Relaxed structures from a DFT study of an extra H atom in amorphous W2N

They can include metastable forms, forms that only their symmetry keeps from distorting, and reference structures, such as a clean host or a free molecule. Many lattices were held, and may come from another functional. Learned potentials proposed many of the starting structures, and made any amorphous part.

A cell of the glass with one added H atom (1 H, 36 N and 72 W atoms), relaxed in r2SCAN:
109
Lattice="11.146 -0.1408 -0.1651 -0.1446 11.2553 0.0448 -0.1724 0.0462 11.4868" pbc="T T T"
W 3.72 1.125 -0.044
N 1.012 5.723 0.161
W 6.713 1.212 0.363
W 1.303 7.562 0.524
W 7.197 8.403 0.473
W 10.283 8.984 0.586
W 3.791 4.123 0.673
H 9.52 5.135 0.747
W 4.353 7.727 0.682
W 6.454 5.727 0.98
N 3.307 5.981 1.276
W 5.338 10.344 1.327
W 8.414 3.647 1.367
W 9.516 0.712 1.468
N 3.307 11.069 1.51
W 8.85 6.686 1.7
N 0.969 9.283 1.714
N 0.497 0.951 1.865
W 5.823 3.214 1.942
W 0.004 2.942 1.977
N 7.056 9.737 2.08
W 1.631 5.216 2.193
W 2.876 9.385 2.436
W 4.601 1.094 2.698
N 4.236 7.851 2.783
W 4.471 5.856 2.921
W 6.365 7.94 2.948
W 8.906 9.481 2.938
W 7.324 0.54 3.179
W 10.108 4.921 3.243
W 0.277 7.736 3.183
W 0.298 10.607 3.166
N 1.487 3.244 3.317
W 7.156 5.161 3.501
W 8.829 2.622 3.698
N 5.33 4.094 3.82
W 3.251 3.537 4.01
N 0.823 5.843 3.956
W 8.764 7.12 4.283
N 3.178 9.996 4.373
N 0.768 0.907 4.451
N 4.094 1.71 4.522
N 5.852 8.986 4.666
W 6.155 2.399 4.765
W 4.985 10.726 4.811
W 2.581 6.108 4.916
W 10.05 0.208 4.983
W 0.451 2.764 5.14
N 10.057 3.855 5.082
W 1.734 8.771 5.07
W 7.648 9.843 5.213
W 10.399 8.869 5.531
W 2.12 0.014 5.594
W 10.943 5.917 5.608
W 6.308 7.22 5.686
W 8.259 4.544 5.842
W 5.151 4.83 5.808
N 3.012 7.699 6.076
W 8.231 1.554 6.279
W 3.907 2.089 6.558
N 3.887 11.197 6.599
W 2.272 4.344 6.76
W 8.672 7.249 6.858
N 5.321 8.394 7.028
W 6.019 0.06 7.216
N 9.669 5.422 7.192
N 0.712 3.124 7.31
W 6.362 2.955 7.398
W 4.121 6.746 7.456
W 1.491 7.296 7.457
W 0.606 10.232 7.531
N 9.974 8.706 7.65
W 10.494 1.659 7.738
W 8.669 10.279 7.661
W 6.748 5.588 8.123
W 8.759 3.68 8.348
N 2.106 9.319 8.343
W 0.204 4.985 8.399
W 3.204 0.11 8.486
W 4.246 4.194 8.524
W 6.453 8.333 8.51
N 10.502 11.08 8.54
N 6.954 10.388 8.812
N 8.137 6.991 8.866
W 2.084 2.373 8.984
W 7.667 1.149 9.156
N 0.327 7.002 9.212
W 5.004 1.811 9.348
W 3.582 8.608 9.278
W 9.927 7.875 9.53
W 2.203 6.097 9.691
N 0.097 2.309 9.878
N 10.005 4.451 9.902
W 5.257 6.211 10.149
W 5.335 10.377 10.127
N 2.036 0.379 10.163
W 6.642 3.703 10.332
N 3.698 4.937 10.331
W 9.635 10.795 10.332
W 8.469 5.669 10.527
N 5.552 8.257 10.506
W 9.362 2.552 10.727
N 2.59 7.962 10.785
N 8.325 0.603 11.144
N 2.348 2.804 11.149
W 0.668 3.917 11.132
N 8.793 7.665 11.268
W 0.601 0.99 11.35
N 5.058 2.663 11.353

A cell of the glass with one added H atom (1 H, 36 N and 72 W atoms), relaxed in r2SCAN:
109
Lattice="11.2979 0.0015 0.185 0.0006 11.2636 0.0506 0.1836 0.0491 11.0177" pbc="T T T"
W 3.047 0.78 0.148
N 3.507 10.053 0.166
N 7.309 0.575 0.565
N 7.151 7.853 0.575
W 6.768 9.846 0.564
N 7.245 3.141 0.733
W 10.668 4.351 0.706
N 2.002 8.043 0.671
W 3.505 5.381 0.938
W 10.973 1.236 1.121
N 1.334 5.195 1.064
W 8.547 6.478 1.099
W 0.26 7.061 1.095
W 1.582 9.914 1.285
W 1.707 3.121 1.437
W 5.797 1.626 1.591
W 5.972 4.54 1.563
N 8.506 9.858 1.697
W 5.608 7.392 1.779
W 4.469 9.972 1.996
N 11.046 10.661 2.032
W 8.183 0.551 2.324
W 8.413 3.925 2.352
W 2.955 7.751 2.549
W 10.155 8.861 2.572
N 0.837 1.691 2.692
W 2.921 0.88 2.777
N 9.445 1.973 2.772
W 3.928 3.281 2.945
W 1.784 5.356 3.146
N 8.654 7.526 3.099
W 10.168 5.924 3.233
W 10.693 3.341 3.507
W 7.239 6.17 3.64
W 7.52 9.312 3.568
W 0.545 11.004 3.618
W 4.558 5.755 3.655
N 6.998 1.538 3.751
W 5.448 0.225 3.904
W 0.739 7.932 4.084
N 8.76 10.85 4.245
W 6.271 3.305 4.266
W 2.87 9.812 4.396
W 1.543 2.718 4.508
W 5.154 8.368 4.491
N 2.033 0.677 4.801
W 8.985 1.427 4.862
W 8.619 4.487 5.239
W 9.479 7.394 5.187
N 0.917 9.626 5.226
N 6.384 9.98 5.161
W 0.34 5.363 5.318
W 2.896 6.964 5.409
W 3.356 4.322 5.458
W 10.131 9.965 5.466
W 3.733 1.557 5.606
N 7.679 6.574 5.947
W 5.752 5.856 6.119
N 6.777 3.92 6.2
W 10.655 2.95 6.304
H 6.889 0.713 6.384
W 0.638 0.758 6.409
N 7.776 1.221 6.425
W 4.647 10.434 6.37
W 7.208 8.538 6.476
W 1.975 9.282 7.002
N 8.726 9.934 7.002
N 9.347 4.285 7.235
N 4.968 1.196 7.264
W 5.114 3.362 7.291
N 2.749 7.388 7.426
W 1.722 3.344 7.491
W 0.779 6.658 7.537
W 9.371 0.563 7.551
W 8.008 2.85 7.641
W 9.155 6.304 7.613
W 4.738 7.895 7.558
N 5.922 9.633 7.757
W 3.393 5.456 7.976
W 10.192 8.727 8.02
W 3.096 0.753 8.21
N 1.103 1.279 8.229
N 7.522 5.766 8.711
W 7.691 10.005 8.825
N 2.296 10.062 8.834
W 10.505 4.002 8.929
N 7.9 1.263 9.005
N 6.524 3.464 8.95
W 5.809 1.456 9.146
W 4.456 10.036 9.197
W 5.634 5.486 9.293
N 9.783 10.504 9.265
N 5.638 7.476 9.438
W 0.46 10.804 9.494
W 7.756 7.656 9.62
W 3.677 3.26 9.819
W 1.313 8.382 9.77
W 1.199 2.28 9.944
W 1.589 5.147 9.939
N 3.203 6.385 9.998
W 10.422 6.6 10.003
N 6.128 10.797 9.963
W 8.107 4.63 10.321
N 10.544 2.635 10.592
W 8.67 2.035 10.655
N 4.952 1.81 10.849
W 4.063 8.009 10.767
W 9.911 9.13 10.848
N 5.004 4.432 10.852

A cell of the glass after its guest was taken out (36 N and 72 W atoms), relaxed in r2SCAN:
108
Lattice="11.2979 0.0015 0.185 0.0006 11.2636 0.0506 0.1836 0.0491 11.0177" pbc="T T T"
W 3.044 0.779 0.147
N 3.513 10.053 0.164
N 7.313 0.58 0.57
N 7.152 7.856 0.567
W 6.773 9.849 0.557
N 7.237 3.143 0.732
W 10.674 4.35 0.703
N 2.007 8.04 0.68
W 3.502 5.385 0.934
W 10.982 1.23 1.12
N 1.335 5.192 1.07
W 8.546 6.475 1.095
W 0.259 7.064 1.104
W 1.581 9.915 1.275
W 1.708 3.116 1.438
W 5.784 1.601 1.585
W 5.971 4.539 1.565
N 8.513 9.854 1.693
W 5.613 7.399 1.775
W 4.462 9.972 2.004
N 11.048 10.658 2.041
W 8.194 0.555 2.329
W 8.413 3.942 2.348
W 2.952 7.755 2.558
W 10.16 8.864 2.584
N 0.832 1.684 2.695
W 2.926 0.878 2.779
N 9.438 1.982 2.753
W 3.922 3.28 2.939
W 1.778 5.355 3.149
N 8.66 7.519 3.096
W 10.171 5.924 3.237
W 10.675 3.325 3.516
W 7.235 6.176 3.633
W 7.516 9.301 3.558
W 0.556 10.996 3.62
N 6.978 1.553 3.704
W 4.553 5.755 3.651
W 5.457 0.224 3.912
W 0.744 7.937 4.1
N 8.787 10.854 4.207
W 6.26 3.306 4.263
W 2.883 9.816 4.428
W 1.537 2.71 4.502
W 5.157 8.362 4.495
N 2.047 0.672 4.8
W 8.903 1.403 4.944
W 8.607 4.484 5.231
W 9.478 7.398 5.186
N 0.914 9.633 5.244
N 6.399 9.977 5.154
W 0.329 5.361 5.321
W 2.902 6.967 5.411
W 3.34 4.325 5.457
W 10.121 9.983 5.469
W 3.74 1.558 5.609
N 7.685 6.567 5.948
W 5.752 5.862 6.114
N 6.766 3.916 6.198
W 10.643 2.936 6.294
W 0.652 0.741 6.405
N 7.731 1.228 6.445
W 4.69 10.455 6.373
W 7.216 8.538 6.468
W 1.973 9.275 7.018
N 8.731 9.924 7.007
N 9.35 4.286 7.23
N 4.939 1.223 7.271
W 5.095 3.384 7.285
N 2.76 7.391 7.427
W 9.36 0.594 7.527
W 1.722 3.337 7.487
W 0.783 6.662 7.532
W 8.022 2.835 7.619
W 9.157 6.299 7.613
W 4.747 7.896 7.563
N 5.936 9.622 7.765
W 3.385 5.459 7.977
W 10.204 8.728 8.027
W 3.079 0.754 8.213
N 1.078 1.265 8.231
N 7.524 5.764 8.71
W 7.706 10.014 8.822
N 2.305 10.06 8.842
N 6.515 3.449 8.922
W 10.516 4.014 8.919
N 7.914 1.266 9.014
W 5.811 1.45 9.126
W 4.461 10.04 9.195
W 5.636 5.477 9.29
N 9.804 10.502 9.255
N 5.642 7.466 9.442
W 0.472 10.79 9.527
W 7.756 7.659 9.617
W 3.672 3.257 9.82
W 1.329 8.365 9.781
W 1.194 2.283 9.936
W 1.586 5.149 9.943
N 3.198 6.392 9.997
W 10.426 6.609 10.004
N 6.136 10.808 9.955
W 8.109 4.637 10.321
N 10.546 2.635 10.596
W 8.672 2.043 10.66
N 4.951 1.806 10.83
W 4.068 8.014 10.769
N 5.003 4.434 10.853
W 9.911 9.138 10.85

A cell of the glass after its guest was taken out (36 N and 72 W atoms), relaxed in r2SCAN:
108
Lattice="11.2979 0.0015 0.185 0.0006 11.2636 0.0506 0.1836 0.0491 11.0177" pbc="T T T"
W 3.155 0.81 0.179
N 3.482 10.073 0.184
N 7.153 7.865 0.549
N 7.305 0.58 0.559
W 6.77 9.853 0.571
N 7.238 3.133 0.75
W 10.678 4.358 0.72
N 2 8.047 0.65
W 3.499 5.377 0.941
N 1.334 5.181 1.068
W 8.531 6.456 1.116
W 0.281 7.078 1.119
W 10.965 1.269 1.208
W 1.726 3.113 1.431
W 1.675 9.882 1.377
W 5.806 1.631 1.596
W 5.97 4.551 1.563
N 8.494 9.87 1.71
W 5.613 7.405 1.769
W 4.527 9.964 2.017
N 11.084 10.65 1.961
W 8.189 0.577 2.321
W 8.407 3.947 2.353
W 10.164 8.87 2.549
W 2.946 7.752 2.582
N 0.838 1.705 2.708
W 2.996 0.874 2.783
N 9.435 2.003 2.761
W 3.93 3.3 2.95
N 8.654 7.532 3.076
W 1.773 5.354 3.157
W 10.175 5.933 3.248
W 10.684 3.341 3.522
W 7.492 9.303 3.556
W 0.551 11.047 3.587
N 6.986 1.568 3.71
W 4.555 5.766 3.655
W 7.237 6.188 3.653
W 5.461 0.246 3.93
W 0.745 8 4.098
N 8.755 10.866 4.17
W 6.251 3.313 4.285
W 1.544 2.709 4.511
W 5.131 8.361 4.515
W 2.848 9.826 4.47
N 2.102 0.677 4.756
W 8.903 1.412 4.943
W 8.637 4.482 5.241
W 9.464 7.415 5.169
N 6.387 9.969 5.169
W 0.336 5.359 5.33
N 0.846 9.752 5.325
W 2.873 6.962 5.418
W 10.061 10.017 5.422
W 3.344 4.322 5.472
W 3.769 1.59 5.607
N 7.679 6.558 5.936
W 5.739 5.854 6.122
N 6.787 3.926 6.205
W 10.647 2.914 6.288
W 0.692 0.61 6.364
N 7.737 1.234 6.425
W 4.693 10.464 6.375
W 7.224 8.532 6.479
N 8.745 9.916 7.005
W 1.957 9.257 7.054
N 9.366 4.253 7.246
N 4.972 1.22 7.264
W 5.122 3.387 7.293
N 2.74 7.366 7.439
W 1.673 3.355 7.501
W 9.37 0.565 7.563
W 8.03 2.811 7.615
W 9.162 6.262 7.572
W 0.768 6.649 7.578
W 4.726 7.888 7.565
N 5.912 9.605 7.767
W 3.388 5.447 7.982
W 10.163 8.662 8.013
N 1.195 1.366 8.131
W 3.141 0.793 8.234
N 7.522 5.748 8.696
W 7.69 10.003 8.818
N 6.535 3.444 8.931
W 10.523 3.968 8.93
N 2.31 10.088 8.851
N 7.907 1.246 9.005
W 0.337 10.89 9.028
W 5.825 1.453 9.129
W 4.441 10.029 9.217
W 5.629 5.479 9.299
N 9.724 10.486 9.349
N 5.637 7.465 9.437
W 7.756 7.63 9.599
W 3.665 3.255 9.816
W 1.176 8.488 9.789
W 1.589 5.132 9.942
W 1.177 2.184 9.974
N 3.219 6.354 10.015
W 10.385 6.525 10.024
N 6.131 10.786 9.956
W 8.08 4.602 10.315
N 10.542 2.641 10.632
W 8.673 2.036 10.65
N 5.001 1.85 10.835
W 4.054 7.99 10.776
W 9.992 8.982 10.799
N 5 4.422 10.858

A cell of the glass with one added H atom (1 H, 36 N and 72 W atoms), relaxed in r2SCAN:
109
Lattice="11.3429 0.0958 0.1849 0.0939 11.2047 -0.1757 0.1806 -0.1729 11.2109" pbc="T T T"
W 5.366 9.299 0.126
N 9.059 7.542 0.2
W 10.532 6.128 0.346
W 10.297 3.064 0.53
W 7.606 6.123 0.451
W 0.811 8.822 0.517
W 11.058 0.337 0.564
W 2.123 6.353 0.646
W 1.803 2.067 0.673
W 3.644 4.012 0.847
W 4.971 6.556 0.881
N 10.427 9.663 1.092
N 7.213 9.472 1.316
W 4.811 1.225 1.369
N 8.878 0.476 1.519
N 4.045 10.506 1.466
W 7.57 2.06 1.551
W 0.954 4.406 1.913
W 8.806 8.363 1.949
W 3.334 8.548 1.948
N 1.547 7.812 2.105
W 2.143 11.163 2.232
N 9.309 2.969 2.33
W 9.184 5.071 2.325
W 6.061 4.478 2.602
W 6.331 8.164 2.771
W 10.438 10.689 2.773
W 7.578 10.893 2.762
W 11.231 6.976 2.858
N 5.238 6.372 2.963
W 11.352 2.294 3.058
W 3.049 2.659 3.08
W 3.313 5.513 3.099
N 0.757 10.184 3.35
N 10.072 8.502 3.523
N 1.193 5.692 3.632
W 4.671 10.296 3.587
W 5.619 1.703 3.785
N 7.765 5.219 3.785
N 1.715 1.363 3.912
W 8.143 3.134 4.103
N 9.107 10.974 4.242
W 8.796 6.962 4.34
N 6.38 11.186 4.312
N 6.145 3.521 4.473
N 2.743 4.089 4.547
W 4.071 7.547 4.581
N 10.393 3.112 4.713
N 5.647 8.797 4.673
W 1.934 9.508 4.662
W 10.857 5.081 4.782
W 3.091 0.523 5.317
W 1.082 2.886 5.299
N 2.244 7.671 5.292
W 9.829 1.308 5.396
W 9.347 9.28 5.432
W 4.421 3.685 5.512
W 6.766 5.193 5.542
W 2.181 5.672 5.731
N 7.979 2.002 5.773
N 10.15 7.255 5.82
N 11.325 9.693 5.816
W 6.636 7.748 6.093
W 5.818 10.586 6.231
N 0.211 1.315 6.266
N 2.975 2.392 6.324
N 7.839 10.149 6.341
N 9.935 4.907 6.608
W 8.484 3.536 6.939
W 0.967 10.789 6.926
W 4.601 6.106 6.981
W 4.694 1.611 7.184
W 8.839 6.547 7.287
N 0.981 6.622 7.281
W 2.545 8.084 7.334
W 11.078 8.327 7.315
W 7.814 0.854 7.467
W 0.233 4.645 7.476
H 2.12 0.842 7.889
W 2.922 3.663 7.928
W 3.393 10.588 7.896
W 10.447 1.966 8.028
W 7.831 9.287 8.148
W 6.057 3.761 8.232
N 7.781 5.002 8.198
N 0.905 3.021 8.412
W 5.206 8.813 8.456
N 4.586 6.912 8.879
W 6.636 6.451 8.993
W 10.084 10.812 9.122
W 1.12 6.797 9.338
W 1.132 9.558 9.321
W 5.959 0.602 9.375
W 1.237 1.241 9.46
W 9.746 7.699 9.514
N 6.475 9.851 9.643
W 4.09 5.167 9.739
W 8.851 4.569 9.796
W 8.272 1.977 9.938
W 3.948 2.203 9.927
N 8.913 9.463 9.942
N 10.426 1.456 10.2
W 1.428 4.098 10.208
W 3.35 7.997 10.217
N 10.765 4.307 10.371
N 6.496 7.336 10.826
W 3.075 10.725 10.787
W 6.24 3.445 11.018
W 7.797 10.786 11.064

A cell of the glass after its guest was taken out (36 N and 72 W atoms), relaxed in r2SCAN:
108
Lattice="11.3429 0.0958 0.1849 0.0939 11.2047 -0.1757 0.1806 -0.1729 11.2109" pbc="T T T"
W 5.382 9.279 0.131
N 9.047 7.525 0.188
W 10.53 6.126 0.351
W 11.074 0.346 0.542
W 10.299 3.069 0.525
W 7.596 6.102 0.455
W 0.789 8.804 0.505
W 1.805 2.073 0.649
W 2.128 6.355 0.645
W 3.65 4.02 0.837
W 4.969 6.556 0.917
N 10.422 9.679 1.08
N 7.224 9.459 1.302
W 4.803 1.224 1.379
N 8.825 0.474 1.541
W 7.56 2.085 1.547
N 4.056 10.504 1.483
W 0.949 4.404 1.909
W 8.81 8.345 1.942
W 3.326 8.565 1.935
N 1.543 7.818 2.103
W 2.139 11.183 2.245
N 9.303 2.958 2.337
W 9.179 5.058 2.329
W 6.076 4.489 2.636
W 6.339 8.193 2.766
W 10.408 10.706 2.758
W 7.554 10.869 2.773
W 11.228 6.98 2.853
W 11.332 2.31 3.048
N 5.225 6.388 2.981
W 3.057 2.667 3.066
W 3.298 5.504 3.113
N 0.73 10.202 3.329
N 10.071 8.502 3.522
N 1.186 5.695 3.627
W 4.659 10.325 3.577
W 5.624 1.723 3.78
N 7.761 5.233 3.808
N 1.711 1.385 3.917
W 8.148 3.151 4.125
N 9.089 10.97 4.245
W 8.8 6.952 4.345
N 6.268 0.004 4.5
N 6.161 3.532 4.501
N 2.716 4.078 4.542
W 4.127 7.517 4.607
W 1.901 9.494 4.635
N 10.387 3.093 4.72
N 5.644 8.815 4.655
W 10.847 5.072 4.777
W 3.044 0.505 5.335
W 1.068 2.893 5.316
N 2.282 7.677 5.275
W 9.828 1.282 5.414
W 9.354 9.266 5.417
W 4.405 3.693 5.494
W 6.736 5.202 5.574
W 2.198 5.672 5.743
N 7.983 1.992 5.788
N 10.17 7.239 5.809
N 11.339 9.695 5.804
W 6.705 7.879 6.126
W 5.77 10.595 6.222
N 0.233 1.299 6.267
N 2.966 2.401 6.321
N 7.747 9.958 6.288
N 9.913 4.89 6.591
W 1.018 10.794 6.925
W 8.489 3.496 6.974
W 4.606 6.131 6.985
W 4.644 1.6 7.192
W 8.862 6.547 7.302
N 1.009 6.626 7.271
W 2.535 8.124 7.312
W 11.098 8.328 7.292
W 7.814 0.749 7.437
W 0.217 4.638 7.467
W 2.917 3.7 7.904
W 10.489 1.98 8.033
W 3.39 10.74 8.053
W 6.046 3.79 8.232
N 7.785 5.013 8.182
W 7.824 9.287 8.194
N 0.932 3.011 8.416
W 5.166 8.824 8.428
N 4.626 6.913 8.898
W 6.657 6.471 8.988
W 10.103 10.824 9.11
W 1.132 6.802 9.326
W 1.135 9.55 9.31
W 5.992 0.597 9.372
W 1.306 1.219 9.426
W 9.774 7.711 9.517
N 6.467 9.837 9.643
W 4.101 5.154 9.726
W 8.861 4.572 9.786
W 8.263 1.977 9.893
W 3.921 2.169 9.881
N 8.942 9.464 9.957
N 10.444 1.459 10.192
W 1.435 4.107 10.201
W 3.356 7.984 10.216
N 10.773 4.31 10.359
N 6.5 7.315 10.835
W 3.057 10.688 10.841
W 6.228 3.397 10.991
W 7.821 10.777 11.066

A cell of the glass after its guest was taken out (36 N and 72 W atoms), relaxed in r2SCAN:
108
Lattice="11.3429 0.0958 0.1849 0.0939 11.2047 -0.1757 0.1806 -0.1729 11.2109" pbc="T T T"
W 5.381 9.293 0.127
N 9.054 7.531 0.19
W 7.593 6.115 0.45
W 10.529 6.127 0.355
W 11.059 0.348 0.541
W 10.293 3.076 0.523
W 0.783 8.802 0.507
W 2.133 6.354 0.648
W 1.803 2.07 0.65
W 3.652 4.013 0.843
W 4.974 6.555 0.913
N 10.419 9.68 1.082
W 4.812 1.205 1.349
N 7.224 9.458 1.301
N 8.823 0.479 1.536
W 7.542 2.08 1.549
N 4.054 10.498 1.483
W 0.951 4.401 1.909
W 8.81 8.348 1.945
W 3.326 8.562 1.936
N 1.542 7.817 2.102
W 2.138 11.182 2.249
N 9.298 2.965 2.328
W 9.178 5.06 2.328
W 6.074 4.495 2.638
W 6.335 8.195 2.764
W 10.412 10.708 2.76
W 7.555 10.868 2.775
W 11.228 6.979 2.856
W 11.331 2.307 3.047
N 5.225 6.389 2.98
W 3.06 2.661 3.069
W 3.301 5.498 3.115
N 0.73 10.197 3.329
N 10.07 8.5 3.527
N 1.189 5.691 3.625
W 4.659 10.331 3.573
W 5.623 1.726 3.758
N 7.761 5.231 3.81
N 1.714 1.383 3.921
W 8.147 3.15 4.12
N 9.088 10.969 4.243
W 8.798 6.951 4.347
N 6.264 0.009 4.497
N 6.16 3.526 4.503
N 2.717 4.072 4.543
W 4.128 7.512 4.609
W 1.908 9.485 4.629
N 10.387 3.095 4.718
N 5.642 8.816 4.653
W 10.847 5.073 4.779
W 3.04 0.494 5.345
W 1.066 2.886 5.317
N 2.279 7.669 5.273
W 9.823 1.279 5.406
W 9.354 9.268 5.419
W 4.406 3.687 5.499
W 6.735 5.201 5.574
W 2.198 5.666 5.744
N 7.985 1.995 5.785
N 10.168 7.238 5.811
N 11.342 9.689 5.805
W 6.699 7.872 6.123
W 5.766 10.591 6.221
N 0.231 1.284 6.256
N 2.965 2.395 6.327
N 7.744 9.961 6.285
N 9.914 4.889 6.593
W 1.02 10.784 6.922
W 8.491 3.488 6.982
W 4.6 6.127 6.991
W 4.645 1.597 7.201
W 8.859 6.546 7.302
N 1.013 6.627 7.272
W 2.538 8.13 7.303
W 11.097 8.325 7.294
W 7.82 0.752 7.436
W 0.219 4.641 7.467
W 2.924 3.696 7.911
W 10.522 1.993 8.027
W 3.387 10.743 8.074
W 6.054 3.782 8.235
N 7.782 5.015 8.174
W 7.822 9.284 8.188
N 0.943 3.016 8.424
W 5.167 8.819 8.426
N 4.624 6.911 8.902
W 6.654 6.469 8.992
W 10.093 10.825 9.108
W 1.138 6.801 9.325
W 1.126 9.548 9.311
W 5.995 0.607 9.387
W 1.301 1.212 9.435
W 9.771 7.711 9.517
N 6.467 9.841 9.638
W 4.114 5.148 9.731
W 8.861 4.579 9.778
W 8.28 1.976 9.859
W 3.928 2.179 9.891
N 8.936 9.465 9.954
N 10.427 1.46 10.186
W 1.433 4.112 10.204
W 3.354 7.986 10.214
N 10.773 4.316 10.354
N 6.497 7.329 10.833
W 3.045 10.683 10.847
W 6.253 3.464 11.017
W 7.81 10.782 11.074

A cell of the glass after its guest was taken out (36 N and 72 W atoms), relaxed in r2SCAN:
108
Lattice="11.3429 0.0958 0.1849 0.0939 11.2047 -0.1757 0.1806 -0.1729 11.2109" pbc="T T T"
W 5.374 9.294 0.123
N 9.061 7.543 0.193
W 10.531 6.125 0.343
W 11.048 0.341 0.538
W 10.291 3.071 0.528
W 7.603 6.125 0.453
W 0.788 8.81 0.504
W 2.123 6.353 0.641
W 1.797 2.063 0.656
W 3.635 4.002 0.847
W 4.967 6.558 0.884
N 10.417 9.679 1.084
W 4.819 1.216 1.345
N 7.212 9.46 1.315
N 8.833 0.48 1.533
W 7.55 2.08 1.53
N 4.062 10.497 1.488
W 0.948 4.403 1.903
W 3.327 8.552 1.942
W 8.811 8.358 1.95
N 1.538 7.82 2.098
W 2.147 11.174 2.245
N 9.297 2.966 2.328
W 9.182 5.069 2.329
W 6.055 4.479 2.628
W 6.336 8.176 2.778
W 10.421 10.71 2.763
W 7.568 10.873 2.777
W 11.224 6.981 2.853
W 11.338 2.298 3.045
N 5.232 6.38 2.963
W 3.056 2.662 3.075
W 3.302 5.514 3.099
N 0.738 10.192 3.332
N 10.069 8.504 3.532
N 1.184 5.687 3.615
W 4.656 10.3 3.602
W 5.615 1.703 3.766
N 7.759 5.215 3.793
N 1.717 1.375 3.92
W 8.15 3.133 4.107
N 9.102 10.986 4.241
W 8.791 6.961 4.345
N 6.271 -0.011 4.494
N 6.159 3.498 4.486
N 2.736 4.088 4.543
W 4.065 7.56 4.559
W 1.906 9.494 4.643
N 10.401 3.106 4.716
N 5.647 8.796 4.68
W 10.848 5.082 4.778
W 3.056 0.511 5.341
W 1.086 2.898 5.308
N 2.242 7.668 5.283
W 9.852 1.296 5.408
W 9.343 9.288 5.436
W 4.42 3.677 5.502
W 6.76 5.172 5.558
W 2.205 5.674 5.744
N 8.006 2.003 5.777
N 10.144 7.26 5.822
N 11.324 9.71 5.812
W 6.626 7.726 6.089
W 5.812 10.564 6.235
N 0.247 1.306 6.27
N 2.981 2.389 6.325
N 7.826 10.153 6.334
N 9.946 4.911 6.614
W 1.022 10.796 6.934
W 8.507 3.526 6.955
W 4.596 6.11 6.989
W 4.681 1.578 7.189
N 1.004 6.631 7.272
W 8.841 6.551 7.295
W 2.527 8.134 7.307
W 11.088 8.336 7.298
W 7.836 0.841 7.466
W 0.251 4.636 7.467
W 2.931 3.664 7.914
W 10.497 1.985 8.031
W 7.823 9.281 8.145
W 3.4 10.732 8.068
W 6.06 3.752 8.229
N 7.78 5.002 8.19
N 0.941 3.004 8.421
W 5.175 8.815 8.428
N 4.592 6.902 8.89
W 6.632 6.442 9.001
W 10.093 10.813 9.127
W 1.13 6.792 9.322
W 1.124 9.553 9.307
W 5.98 0.586 9.406
W 1.306 1.217 9.429
W 9.766 7.709 9.514
N 6.469 9.83 9.634
W 4.109 5.139 9.741
W 8.844 4.569 9.794
W 8.28 1.962 9.899
W 3.915 2.165 9.896
N 8.904 9.463 9.926
N 10.413 1.465 10.185
W 1.427 4.106 10.201
W 3.35 7.988 10.211
N 10.763 4.308 10.355
N 6.495 7.333 10.829
W 3.044 10.68 10.844
W 6.242 3.515 11.027
W 7.806 10.776 11.075

A cell of the glass after its guest was taken out (36 N and 72 W atoms), relaxed in r2SCAN:
108
Lattice="11.3429 0.0958 0.1849 0.0939 11.2047 -0.1757 0.1806 -0.1729 11.2109" pbc="T T T"
W 5.369 9.258 0.144
N 9.079 7.541 0.15
W 10.539 6.117 0.31
W 7.625 6.117 0.441
W 11.07 0.312 0.515
W 10.317 3.047 0.543
W 0.811 8.815 0.511
W 1.79 2.007 0.625
W 2.122 6.341 0.646
W 3.631 3.968 0.842
W 4.987 6.5 0.865
N 10.428 9.67 1.092
W 4.773 1.128 1.281
N 7.224 9.422 1.316
N 4.032 10.451 1.49
N 8.822 0.449 1.559
W 7.561 2.07 1.581
W 0.963 4.34 1.867
W 8.841 8.319 1.935
W 3.331 8.501 1.946
N 1.536 7.793 2.104
N 9.333 2.931 2.326
W 9.201 5.056 2.294
W 2.119 11.112 2.257
W 6.168 4.52 2.588
W 6.374 8.155 2.799
W 10.467 10.63 2.812
W 7.574 10.812 2.776
W 11.236 6.927 2.852
W 3.075 2.594 3.048
N 5.249 6.359 2.952
W 11.371 2.226 3.056
W 3.335 5.458 3.05
N 10.086 8.475 3.509
N 0.741 10.138 3.548
N 1.232 5.623 3.586
W 4.681 10.276 3.582
W 5.688 1.716 3.657
N 7.805 5.226 3.794
N 1.735 1.327 3.919
W 8.204 3.159 4.1
N 9.079 10.965 4.22
W 8.893 6.915 4.354
N 6.257 0.019 4.471
N 6.183 3.501 4.451
N 2.783 4.033 4.504
W 10.923 4.908 4.645
W 4.156 7.446 4.583
N 10.397 2.961 4.737
N 5.644 8.794 4.694
W 2.098 9.489 4.66
N 2.313 7.628 5.244
W 3.116 0.533 5.327
W 1.111 2.847 5.314
W 9.005 9.33 5.419
W 9.832 1.21 5.511
W 4.446 3.636 5.491
W 6.752 5.178 5.528
W 2.167 5.632 5.677
N 8.052 2.061 5.774
N 10.014 7.577 5.884
W 6.648 7.724 6.101
W 5.814 10.53 6.237
N 0.247 1.329 6.33
N 2.983 2.384 6.323
N 9.946 5.095 6.416
N 7.827 10.514 6.502
N 10.446 10.302 6.748
W 8.608 3.624 6.922
W 1.077 10.816 6.879
W 4.579 6.054 6.996
W 4.67 1.593 7.23
N 0.995 6.665 7.23
W 8.821 6.606 7.313
W 2.517 8.104 7.262
W 11.028 8.419 7.311
W 0.197 4.714 7.369
W 7.637 1.126 7.559
W 2.925 3.688 7.884
W 3.436 10.629 7.954
W 10.532 2.17 8.065
W 7.755 9.363 8.14
N 7.8 4.98 8.191
W 6.141 3.646 8.265
N 0.981 3.079 8.394
W 5.181 8.783 8.419
W 10.042 10.834 8.837
N 4.601 6.884 8.878
W 6.645 6.415 8.995
W 1.124 6.828 9.311
W 1.155 9.576 9.299
W 1.295 1.197 9.38
W 5.886 0.467 9.456
W 9.756 7.804 9.473
W 4.077 5.153 9.748
N 6.457 9.751 9.684
W 8.868 4.529 9.789
W 3.917 2.2 9.89
N 8.937 9.56 9.924
W 8.31 1.927 9.983
N 10.412 1.413 10.138
W 1.427 4.107 10.179
W 3.36 7.949 10.21
N 10.767 4.283 10.359
N 6.506 7.312 10.824
W 3.085 10.669 10.768
W 6.251 3.559 11.009
W 7.807 10.772 11.073
